Relaxed point defects in YTiNbO6 (Pna21)

Each is one defect in a periodic cell, named by the atoms that it adds and removes. Nearby atoms may have rearranged, and its site needn't be the most stable one. Unless it was free, the lattice is the bulk crystal's, which may come from another functional.

One O vacancy (Nb8O47Ti8Y8, net moment 2 μB), relaxed in r2SCAN+U:
71
Lattice="0 5.1872 -7.3787 0 0 -14.7575 -11.018 0 0" pbc="T T T"
O -1.269 4.249 -20.272
O -9.414 4.815 -20.29
Y -5.027 4.963 -20.29
Ti -6.994 2.777 -18.526
Ti -1.547 4.997 -18.528
O -5.257 3.797 -18.145
O -10.707 3.957 -18.114
O -2.272 3.191 -17.969
O -7.807 4.561 -17.926
O -4.24 1.684 -16.589
O -7.125 2.249 -16.618
Y -0.554 2.434 -16.562
O -2.333 3.208 -15.253
O -7.815 4.578 -15.216
O -5.227 3.838 -15.073
O -10.652 3.92 -15.019
Ti -3.977 2.418 -14.838
Ti -9.48 0.128 -14.714
Nb -7.134 2.778 -14.712
Nb -1.628 5.011 -14.665
O -0.283 1.211 -14.395
O -5.812 1.357 -14.448
O -3.25 0.628 -14.25
O -8.733 1.946 -14.227
O -1.232 4.216 -12.977
Y -10.559 2.737 -12.918
O -3.941 2.915 -12.924
O -6.834 3.513 -12.901
Y -5.041 4.948 -12.925
O -8.698 1.968 -11.592
O -3.203 0.59 -11.546
O -0.31 1.24 -11.409
O -5.816 1.336 -11.384
Ti -7.056 2.762 -11.143
Ti -1.506 5.002 -11.143
Nb -9.401 0.204 -11
Nb -3.897 2.39 -11.023
O -10.612 3.979 -10.861
O -5.239 3.813 -10.759
O -2.273 3.192 -10.596
O -7.825 4.564 -10.613
O -9.749 1.028 -9.272
Y -0.53 2.388 -9.252
Y -5.984 0.221 -9.232
O -1.538 0.281 -9.24
O -4.224 1.68 -9.212
O -7.108 2.266 -9.238
O -2.328 3.202 -7.873
O -7.848 4.582 -7.879
O -5.228 3.848 -7.705
O -10.706 3.935 -7.713
Ti -9.479 0.203 -7.592
Ti -3.988 2.433 -7.451
Nb -7.132 2.788 -7.331
Nb -1.638 4.994 -7.335
O -0.298 1.244 -7.083
O -5.804 1.368 -7.073
O -3.245 0.639 -6.88
O -8.721 1.93 -6.873
O -3.938 2.935 -5.554
Y -10.528 2.783 -5.538
O -6.814 3.522 -5.53
O -3.28 0.596 -4.196
O -8.67 1.935 -4.229
O -5.83 1.33 -4.015
O -0.195 1.26 -3.997
Nb -3.871 2.334 -3.665
Nb -9.423 0.34 -3.398
Y -5.999 0.221 -1.857
O -1.559 0.364 -1.796
O -9.73 1.024 -1.731
